Relaxed point defects in AlLi3As2 (Cmce)

Each is one defect in a periodic cell, named by the atoms that it adds and removes. Nearby atoms may have rearranged, and its site needn't be the most stable one. Unless it was free, the lattice is the bulk crystal's, which may come from another functional.

One interstitial H atom (Al4As8HLi12, net moment 1 μB), relaxed in r2SCAN with the lattice free:
25
Lattice="0 -0.0007 -6.0259 -5.9455 -6.0694 -6.0266 -5.9455 6.068 -6.0252" pbc="T T T"
Li -10.538 -0.093 -15.063
As -8.921 1.382 -13.553
Li -7.401 -2.973 -12.158
Al -10.291 0.002 -11.994
Li -7.318 -0.042 -12.042
Li -7.456 2.866 -11.883
As -5.943 -4.634 -10.742
As -8.885 -1.454 -10.533
As -5.943 1.387 -10.311
H -5.943 4.555 -9.325
Li -7.415 -3.157 -9.128
Li -4.471 -3.157 -9.128
Al -7.499 -0.041 -9.019
Al -4.387 -0.041 -9.019
Li -7.349 3.149 -8.957
Li -4.537 3.149 -8.957
As -5.943 -1.479 -7.729
As -2.965 1.383 -7.527
As -5.943 4.555 -7.114
Li -4.485 -2.972 -6.132
Li -4.568 -0.042 -6.016
Al -1.595 0.002 -5.968
Li -4.43 2.867 -5.857
As -3.001 -1.454 -4.507
Li -1.348 -0.091 -3.012
